Relaxed structures from a DFT study of Ir(PF3)3 adsorbed on Ir(111)

They can include metastable forms and reference structures, such as a clean host or a free molecule. Learned potentials proposed many of the starting structures, and made any amorphous part.

A slab (F9Ir151P3), relaxed in rev-vdW-DF2 with the first 100 atoms held:
163
Lattice="13.643 0 0 -6.8215 11.8152 0 0 0 30" pbc="T T F"
Ir 1.364 0.788 6
Ir 4.093 0.788 6
Ir 6.821 0.788 6
Ir 9.55 0.788 6
Ir 12.279 0.788 6
Ir 0 3.151 6
Ir 2.729 3.151 6
Ir 5.457 3.151 6
Ir 8.186 3.151 6
Ir 10.914 3.151 6
Ir -1.364 5.514 6
Ir 1.364 5.514 6
Ir 4.093 5.514 6
Ir 6.822 5.514 6
Ir 9.55 5.514 6
Ir -2.729 7.877 6
Ir 0 7.877 6
Ir 2.729 7.877 6
Ir 5.457 7.877 6
Ir 8.186 7.877 6
Ir -4.093 10.24 6
Ir -1.364 10.24 6
Ir 1.364 10.24 6
Ir 4.093 10.24 6
Ir 6.822 10.24 6
Ir 0 0 8.228
Ir 2.729 0 8.228
Ir 5.457 0 8.228
Ir 8.186 0 8.228
Ir 10.914 0 8.228
Ir -1.364 2.363 8.228
Ir 1.364 2.363 8.228
Ir 4.093 2.363 8.228
Ir 6.822 2.363 8.228
Ir 9.55 2.363 8.228
Ir -2.729 4.726 8.228
Ir 0 4.726 8.228
Ir 2.729 4.726 8.228
Ir 5.457 4.726 8.228
Ir 8.186 4.726 8.228
Ir -4.093 7.089 8.228
Ir -1.364 7.089 8.228
Ir 1.364 7.089 8.228
Ir 4.093 7.089 8.228
Ir 6.821 7.089 8.228
Ir -5.457 9.452 8.228
Ir -2.729 9.452 8.228
Ir 0 9.452 8.228
Ir 2.729 9.452 8.228
Ir 5.457 9.452 8.228
Ir 0 1.575 10.456
Ir 2.729 1.575 10.456
Ir 5.457 1.575 10.456
Ir 8.186 1.575 10.456
Ir 10.914 1.575 10.456
Ir -1.364 3.938 10.456
Ir 1.364 3.938 10.456
Ir 4.093 3.938 10.456
Ir 6.822 3.938 10.456
Ir 9.55 3.938 10.456
Ir -2.729 6.301 10.456
Ir 0 6.301 10.456
Ir 2.729 6.301 10.456
Ir 5.457 6.301 10.456
Ir 8.186 6.301 10.456
Ir -4.093 8.665 10.456
Ir -1.364 8.665 10.456
Ir 1.364 8.665 10.456
Ir 4.093 8.665 10.456
Ir 6.821 8.665 10.456
Ir -5.457 11.027 10.456
Ir -2.729 11.027 10.456
Ir 0 11.027 10.456
Ir 2.729 11.027 10.456
Ir 5.457 11.027 10.456
Ir 1.364 0.788 12.684
Ir 4.093 0.788 12.684
Ir 6.821 0.788 12.684
Ir 9.55 0.788 12.684
Ir 12.279 0.788 12.684
Ir 0 3.151 12.684
Ir 2.729 3.151 12.684
Ir 5.457 3.151 12.684
Ir 8.186 3.151 12.684
Ir 10.914 3.151 12.684
Ir -1.364 5.514 12.684
Ir 1.364 5.514 12.684
Ir 4.093 5.514 12.684
Ir 6.822 5.514 12.684
Ir 9.55 5.514 12.684
Ir -2.729 7.877 12.684
Ir 0 7.877 12.684
Ir 2.729 7.877 12.684
Ir 5.457 7.877 12.684
Ir 8.186 7.877 12.684
Ir -4.093 10.24 12.684
Ir -1.364 10.24 12.684
Ir 1.364 10.24 12.684
Ir 4.093 10.24 12.684
Ir 6.822 10.24 12.684
Ir 0.007 -0.001 14.899
Ir 5.456 0.016 14.918
Ir 8.181 0.003 14.899
Ir 10.916 -0.001 14.897
Ir -1.358 2.362 14.9
Ir 1.376 2.363 14.916
Ir 6.807 2.356 14.918
Ir 9.548 2.363 14.902
Ir -2.725 4.725 14.899
Ir 0.012 4.719 14.915
Ir 2.735 4.716 14.916
Ir 5.468 4.72 14.881
Ir 8.184 4.722 14.909
Ir -4.091 7.088 14.896
Ir -1.362 7.086 14.899
Ir 1.369 7.085 14.9
Ir 4.097 7.083 14.899
Ir 6.822 7.084 14.902
Ir -5.453 9.454 14.902
Ir -2.727 9.456 14.908
Ir -0.001 9.454 14.902
Ir 2.73 9.451 14.897
Ir 5.46 9.45 14.901
Ir -4.082 11.809 14.881
Ir 4.104 2.357 14.957
Ir -0.019 1.559 17.082
Ir 2.709 1.563 17.14
Ir 8.217 1.576 17.076
Ir 10.914 1.576 17.084
Ir -1.372 3.942 17.081
Ir 9.554 3.94 17.086
Ir 1.332 3.957 17.124
Ir 4.094 3.962 17.14
Ir 6.82 3.961 17.081
Ir -2.734 6.304 17.085
Ir -0.007 6.306 17.081
Ir 2.733 6.326 17.082
Ir 5.456 6.302 17.081
Ir 8.19 6.307 17.087
Ir -4.096 8.658 17.087
Ir -1.364 8.66 17.086
Ir 1.363 8.664 17.084
Ir 4.096 8.668 17.083
Ir 6.821 8.665 17.084
Ir -5.458 11.029 17.081
Ir -2.749 11.017 17.081
Ir 0.015 11 17.076
Ir 2.735 11.024 17.081
Ir 5.455 11.023 17.083
Ir 5.484 1.559 17.352
Ir 2.707 3.164 19.239
P 5.72 1.421 19.497
F 6.983 0.692 20.087
F 4.636 0.668 20.354
F 5.828 2.734 20.358
F 1.421 0.453 20.504
F -0.154 2.242 20.473
F 4.41 5.636 20.499
F 2.073 6.101 20.477
P 1.404 2.027 20.571
P 3.041 4.861 20.57
F 1.542 2.172 22.133
F 2.99 4.668 22.132

A slab (F9Ir151P3), relaxed in rev-vdW-DF2 with the first 100 atoms held:
163
Lattice="13.643 0 0 -6.8215 11.8152 0 0 0 30" pbc="T T F"
Ir 1.364 0.788 6
Ir 4.093 0.788 6
Ir 6.821 0.788 6
Ir 9.55 0.788 6
Ir 12.279 0.788 6
Ir 0 3.151 6
Ir 2.729 3.151 6
Ir 5.457 3.151 6
Ir 8.186 3.151 6
Ir 10.914 3.151 6
Ir -1.364 5.514 6
Ir 1.364 5.514 6
Ir 4.093 5.514 6
Ir 6.822 5.514 6
Ir 9.55 5.514 6
Ir -2.729 7.877 6
Ir 0 7.877 6
Ir 2.729 7.877 6
Ir 5.457 7.877 6
Ir 8.186 7.877 6
Ir -4.093 10.24 6
Ir -1.364 10.24 6
Ir 1.364 10.24 6
Ir 4.093 10.24 6
Ir 6.822 10.24 6
Ir 0 0 8.228
Ir 2.729 0 8.228
Ir 5.457 0 8.228
Ir 8.186 0 8.228
Ir 10.914 0 8.228
Ir -1.364 2.363 8.228
Ir 1.364 2.363 8.228
Ir 4.093 2.363 8.228
Ir 6.822 2.363 8.228
Ir 9.55 2.363 8.228
Ir -2.729 4.726 8.228
Ir 0 4.726 8.228
Ir 2.729 4.726 8.228
Ir 5.457 4.726 8.228
Ir 8.186 4.726 8.228
Ir -4.093 7.089 8.228
Ir -1.364 7.089 8.228
Ir 1.364 7.089 8.228
Ir 4.093 7.089 8.228
Ir 6.821 7.089 8.228
Ir -5.457 9.452 8.228
Ir -2.729 9.452 8.228
Ir 0 9.452 8.228
Ir 2.729 9.452 8.228
Ir 5.457 9.452 8.228
Ir 0 1.575 10.456
Ir 2.729 1.575 10.456
Ir 5.457 1.575 10.456
Ir 8.186 1.575 10.456
Ir 10.914 1.575 10.456
Ir -1.364 3.938 10.456
Ir 1.364 3.938 10.456
Ir 4.093 3.938 10.456
Ir 6.822 3.938 10.456
Ir 9.55 3.938 10.456
Ir -2.729 6.301 10.456
Ir 0 6.301 10.456
Ir 2.729 6.301 10.456
Ir 5.457 6.301 10.456
Ir 8.186 6.301 10.456
Ir -4.093 8.665 10.456
Ir -1.364 8.665 10.456
Ir 1.364 8.665 10.456
Ir 4.093 8.665 10.456
Ir 6.821 8.665 10.456
Ir -5.457 11.027 10.456
Ir -2.729 11.027 10.456
Ir 0 11.027 10.456
Ir 2.729 11.027 10.456
Ir 5.457 11.027 10.456
Ir 1.364 0.788 12.684
Ir 4.093 0.788 12.684
Ir 6.821 0.788 12.684
Ir 9.55 0.788 12.684
Ir 12.279 0.788 12.684
Ir 0 3.151 12.684
Ir 2.729 3.151 12.684
Ir 5.457 3.151 12.684
Ir 8.186 3.151 12.684
Ir 10.914 3.151 12.684
Ir -1.364 5.514 12.684
Ir 1.364 5.514 12.684
Ir 4.093 5.514 12.684
Ir 6.822 5.514 12.684
Ir 9.55 5.514 12.684
Ir -2.729 7.877 12.684
Ir 0 7.877 12.684
Ir 2.729 7.877 12.684
Ir 5.457 7.877 12.684
Ir 8.186 7.877 12.684
Ir -4.093 10.24 12.684
Ir -1.364 10.24 12.684
Ir 1.364 10.24 12.684
Ir 4.093 10.24 12.684
Ir 6.822 10.24 12.684
Ir 0.002 -0.001 14.901
Ir 2.732 -0.001 14.901
Ir 5.463 0.001 14.904
Ir 10.914 0.001 14.902
Ir 1.367 2.363 14.9
Ir 4.099 2.363 14.902
Ir 6.832 2.366 14.929
Ir 9.544 2.367 14.929
Ir 12.277 2.363 14.904
Ir -2.726 4.726 14.896
Ir -0.002 4.725 14.905
Ir 2.734 4.725 14.904
Ir 5.456 4.726 14.895
Ir 8.187 4.715 14.928
Ir -4.09 7.084 14.901
Ir -1.363 7.085 14.904
Ir 1.367 7.088 14.902
Ir 4.097 7.085 14.905
Ir 6.826 7.083 14.905
Ir -5.455 9.45 14.901
Ir 5.459 9.45 14.9
Ir -2.725 9.45 14.901
Ir 0.004 9.454 14.904
Ir 2.729 9.453 14.905
Ir 1.367 11.813 14.896
Ir 0.006 1.575 17.086
Ir 2.725 1.575 17.087
Ir 5.433 1.558 17.086
Ir 8.192 1.566 17.148
Ir 10.941 1.561 17.086
Ir -1.362 3.94 17.082
Ir 1.365 3.936 17.087
Ir 4.094 3.942 17.081
Ir 6.811 3.939 17.147
Ir 9.557 3.946 17.148
Ir -2.724 6.301 17.083
Ir 0.004 6.303 17.088
Ir 2.726 6.302 17.088
Ir 5.455 6.3 17.082
Ir 8.188 6.331 17.086
Ir -4.09 8.668 17.086
Ir -1.365 8.665 17.088
Ir 1.365 8.66 17.088
Ir 4.095 8.665 17.087
Ir 6.82 8.668 17.088
Ir -5.456 11.027 17.086
Ir -2.73 11.023 17.087
Ir 0.002 11.023 17.084
Ir 2.728 11.025 17.081
Ir 5.461 11.023 17.085
Ir 8.189 3.148 19.318
F 10.714 1.174 20.233
F 5.216 1.949 20.23
F 8.623 6.328 20.224
F 6.964 0.334 20.479
P 6.767 1.891 20.473
P 9.988 2.547 20.475
F 11.238 3.495 20.48
P 7.808 5.008 20.472
F 6.357 5.606 20.482
F 6.739 2.111 22.032
F 9.811 2.415 22.034
F 8.018 4.926 22.03

A slab (F9Ir151P3), relaxed in rev-vdW-DF2 with the first 100 atoms held:
163
Lattice="13.643 0 0 -6.8215 11.8152 0 0 0 30" pbc="T T F"
Ir 1.364 0.788 6
Ir 4.093 0.788 6
Ir 6.821 0.788 6
Ir 9.55 0.788 6
Ir 12.279 0.788 6
Ir 0 3.151 6
Ir 2.729 3.151 6
Ir 5.457 3.151 6
Ir 8.186 3.151 6
Ir 10.914 3.151 6
Ir -1.364 5.514 6
Ir 1.364 5.514 6
Ir 4.093 5.514 6
Ir 6.822 5.514 6
Ir 9.55 5.514 6
Ir -2.729 7.877 6
Ir 0 7.877 6
Ir 2.729 7.877 6
Ir 5.457 7.877 6
Ir 8.186 7.877 6
Ir -4.093 10.24 6
Ir -1.364 10.24 6
Ir 1.364 10.24 6
Ir 4.093 10.24 6
Ir 6.822 10.24 6
Ir 0 0 8.228
Ir 2.729 0 8.228
Ir 5.457 0 8.228
Ir 8.186 0 8.228
Ir 10.914 0 8.228
Ir -1.364 2.363 8.228
Ir 1.364 2.363 8.228
Ir 4.093 2.363 8.228
Ir 6.822 2.363 8.228
Ir 9.55 2.363 8.228
Ir -2.729 4.726 8.228
Ir 0 4.726 8.228
Ir 2.729 4.726 8.228
Ir 5.457 4.726 8.228
Ir 8.186 4.726 8.228
Ir -4.093 7.089 8.228
Ir -1.364 7.089 8.228
Ir 1.364 7.089 8.228
Ir 4.093 7.089 8.228
Ir 6.821 7.089 8.228
Ir -5.457 9.452 8.228
Ir -2.729 9.452 8.228
Ir 0 9.452 8.228
Ir 2.729 9.452 8.228
Ir 5.457 9.452 8.228
Ir 0 1.575 10.456
Ir 2.729 1.575 10.456
Ir 5.457 1.575 10.456
Ir 8.186 1.575 10.456
Ir 10.914 1.575 10.456
Ir -1.364 3.938 10.456
Ir 1.364 3.938 10.456
Ir 4.093 3.938 10.456
Ir 6.822 3.938 10.456
Ir 9.55 3.938 10.456
Ir -2.729 6.301 10.456
Ir 0 6.301 10.456
Ir 2.729 6.301 10.456
Ir 5.457 6.301 10.456
Ir 8.186 6.301 10.456
Ir -4.093 8.665 10.456
Ir -1.364 8.665 10.456
Ir 1.364 8.665 10.456
Ir 4.093 8.665 10.456
Ir 6.821 8.665 10.456
Ir -5.457 11.027 10.456
Ir -2.729 11.027 10.456
Ir 0 11.027 10.456
Ir 2.729 11.027 10.456
Ir 5.457 11.027 10.456
Ir 1.364 0.788 12.684
Ir 4.093 0.788 12.684
Ir 6.821 0.788 12.684
Ir 9.55 0.788 12.684
Ir 12.279 0.788 12.684
Ir 0 3.151 12.684
Ir 2.729 3.151 12.684
Ir 5.457 3.151 12.684
Ir 8.186 3.151 12.684
Ir 10.914 3.151 12.684
Ir -1.364 5.514 12.684
Ir 1.364 5.514 12.684
Ir 4.093 5.514 12.684
Ir 6.822 5.514 12.684
Ir 9.55 5.514 12.684
Ir -2.729 7.877 12.684
Ir 0 7.877 12.684
Ir 2.729 7.877 12.684
Ir 5.457 7.877 12.684
Ir 8.186 7.877 12.684
Ir -4.093 10.24 12.684
Ir -1.364 10.24 12.684
Ir 1.364 10.24 12.684
Ir 4.093 10.24 12.684
Ir 6.822 10.24 12.684
Ir 0.004 0 14.895
Ir 2.728 -0.001 14.905
Ir 8.185 0.001 14.894
Ir -1.362 2.358 14.903
Ir 1.365 2.359 14.905
Ir 4.096 2.362 14.902
Ir 6.825 2.359 14.905
Ir 9.553 2.357 14.902
Ir -2.726 4.724 14.901
Ir 0.003 4.724 14.903
Ir 2.732 4.727 14.905
Ir 5.457 4.728 14.905
Ir 8.187 4.724 14.901
Ir -4.091 7.088 14.901
Ir -1.361 7.088 14.901
Ir 1.37 7.089 14.902
Ir 4.095 7.086 14.895
Ir 6.821 7.091 14.903
Ir -5.458 9.452 14.902
Ir -2.726 9.452 14.901
Ir 0.007 9.452 14.903
Ir 2.739 9.456 14.929
Ir 5.45 9.456 14.928
Ir -1.359 11.814 14.905
Ir 4.095 11.805 14.929
Ir 0.004 1.575 17.083
Ir 2.733 1.577 17.088
Ir 5.455 1.577 17.089
Ir 8.184 1.572 17.081
Ir 10.918 1.605 17.087
Ir -1.362 3.941 17.087
Ir 1.364 3.939 17.088
Ir 4.093 3.934 17.088
Ir 6.824 3.939 17.087
Ir 9.549 3.941 17.088
Ir -2.727 6.3 17.086
Ir -0.001 6.298 17.087
Ir 2.731 6.298 17.083
Ir 5.457 6.299 17.081
Ir 8.189 6.297 17.087
Ir 1.34 8.648 17.087
Ir 6.847 8.649 17.087
Ir -4.088 8.664 17.086
Ir -1.367 8.664 17.088
Ir 4.093 8.655 17.148
Ir -5.456 11.03 17.081
Ir -2.728 11.025 17.087
Ir 0.002 11.031 17.081
Ir 2.722 11.033 17.147
Ir 5.467 11.03 17.147
Ir 4.098 10.239 19.317
F 9.92 1.425 20.319
F 2.002 7.871 20.322
F 7.196 9.617 20.326
F 12.306 1.222 20.393
F 5.839 7.644 20.392
F 0.982 10.037 20.392
P 11.025 0.32 20.475
P 5.689 9.204 20.478
P 2.405 9.38 20.477
F 10.963 0.185 22.044
F 5.598 9.321 22.046
F 2.552 9.397 22.045

A slab (F9Ir151P3), relaxed in rev-vdW-DF2 with the first 100 atoms held:
163
Lattice="13.643 0 0 -6.8215 11.8152 0 0 0 30" pbc="T T F"
Ir 1.364 0.788 6
Ir 4.093 0.788 6
Ir 6.821 0.788 6
Ir 9.55 0.788 6
Ir 12.279 0.788 6
Ir 0 3.151 6
Ir 2.729 3.151 6
Ir 5.457 3.151 6
Ir 8.186 3.151 6
Ir 10.914 3.151 6
Ir -1.364 5.514 6
Ir 1.364 5.514 6
Ir 4.093 5.514 6
Ir 6.822 5.514 6
Ir 9.55 5.514 6
Ir -2.729 7.877 6
Ir 0 7.877 6
Ir 2.729 7.877 6
Ir 5.457 7.877 6
Ir 8.186 7.877 6
Ir -4.093 10.24 6
Ir -1.364 10.24 6
Ir 1.364 10.24 6
Ir 4.093 10.24 6
Ir 6.822 10.24 6
Ir 0 0 8.228
Ir 2.729 0 8.228
Ir 5.457 0 8.228
Ir 8.186 0 8.228
Ir 10.914 0 8.228
Ir -1.364 2.363 8.228
Ir 1.364 2.363 8.228
Ir 4.093 2.363 8.228
Ir 6.822 2.363 8.228
Ir 9.55 2.363 8.228
Ir -2.729 4.726 8.228
Ir 0 4.726 8.228
Ir 2.729 4.726 8.228
Ir 5.457 4.726 8.228
Ir 8.186 4.726 8.228
Ir -4.093 7.089 8.228
Ir -1.364 7.089 8.228
Ir 1.364 7.089 8.228
Ir 4.093 7.089 8.228
Ir 6.821 7.089 8.228
Ir -5.457 9.452 8.228
Ir -2.729 9.452 8.228
Ir 0 9.452 8.228
Ir 2.729 9.452 8.228
Ir 5.457 9.452 8.228
Ir 0 1.575 10.456
Ir 2.729 1.575 10.456
Ir 5.457 1.575 10.456
Ir 8.186 1.575 10.456
Ir 10.914 1.575 10.456
Ir -1.364 3.938 10.456
Ir 1.364 3.938 10.456
Ir 4.093 3.938 10.456
Ir 6.822 3.938 10.456
Ir 9.55 3.938 10.456
Ir -2.729 6.301 10.456
Ir 0 6.301 10.456
Ir 2.729 6.301 10.456
Ir 5.457 6.301 10.456
Ir 8.186 6.301 10.456
Ir -4.093 8.665 10.456
Ir -1.364 8.665 10.456
Ir 1.364 8.665 10.456
Ir 4.093 8.665 10.456
Ir 6.821 8.665 10.456
Ir -5.457 11.027 10.456
Ir -2.729 11.027 10.456
Ir 0 11.027 10.456
Ir 2.729 11.027 10.456
Ir 5.457 11.027 10.456
Ir 1.364 0.788 12.684
Ir 4.093 0.788 12.684
Ir 6.821 0.788 12.684
Ir 9.55 0.788 12.684
Ir 12.279 0.788 12.684
Ir 0 3.151 12.684
Ir 2.729 3.151 12.684
Ir 5.457 3.151 12.684
Ir 8.186 3.151 12.684
Ir 10.914 3.151 12.684
Ir -1.364 5.514 12.684
Ir 1.364 5.514 12.684
Ir 4.093 5.514 12.684
Ir 6.822 5.514 12.684
Ir 9.55 5.514 12.684
Ir -2.729 7.877 12.684
Ir 0 7.877 12.684
Ir 2.729 7.877 12.684
Ir 5.457 7.877 12.684
Ir 8.186 7.877 12.684
Ir -4.093 10.24 12.684
Ir -1.364 10.24 12.684
Ir 1.364 10.24 12.684
Ir 4.093 10.24 12.684
Ir 6.822 10.24 12.684
Ir 0.004 0.003 14.901
Ir 2.73 0.003 14.901
Ir -1.361 2.363 14.902
Ir 1.366 2.376 14.915
Ir 4.094 2.364 14.901
Ir 6.824 2.359 14.9
Ir 9.553 2.359 14.9
Ir -2.725 4.726 14.899
Ir 0.007 4.733 14.923
Ir 2.725 4.735 14.924
Ir 5.459 4.726 14.899
Ir 8.188 4.725 14.9
Ir -4.09 7.088 14.9
Ir -1.363 7.1 14.886
Ir 1.367 7.086 14.912
Ir 4.097 7.101 14.887
Ir 6.824 7.09 14.899
Ir 0.021 9.437 14.925
Ir 2.712 9.437 14.926
Ir -5.455 9.453 14.897
Ir -2.723 9.451 14.905
Ir 5.456 9.452 14.905
Ir -1.36 11.809 14.907
Ir 1.368 11.806 14.903
Ir 4.093 11.809 14.907
Ir -0.003 1.575 17.09
Ir 2.733 1.574 17.09
Ir 5.461 1.573 17.088
Ir 8.186 1.577 17.086
Ir 10.914 1.572 17.089
Ir -1.382 3.918 17.087
Ir 1.366 3.943 17.124
Ir 4.106 3.921 17.085
Ir 6.829 3.935 17.084
Ir 9.544 3.936 17.084
Ir -2.737 6.303 17.077
Ir -0.074 6.281 17.098
Ir 2.805 6.286 17.097
Ir 5.469 6.303 17.075
Ir 8.187 6.299 17.085
Ir -4.099 8.666 17.086
Ir -1.386 8.669 17.074
Ir 4.12 8.671 17.075
Ir 6.83 8.666 17.086
Ir -5.455 11.026 17.085
Ir -2.735 11.032 17.085
Ir 0.002 11.034 17.082
Ir 2.73 11.035 17.086
Ir 5.464 11.033 17.087
Ir 1.363 8.656 17.297
Ir 1.366 6.514 19.264
P 1.37 8.715 19.85
F 0.115 9.689 19.949
F 2.631 9.679 19.948
F -0.913 4.475 20.391
F 3.649 4.479 20.39
F -1.65 6.741 20.539
F 4.383 6.746 20.537
P -0.314 5.916 20.566
P 3.048 5.919 20.565
F 1.368 8.531 21.464
F -0.101 5.879 22.119
F 2.836 5.88 22.119
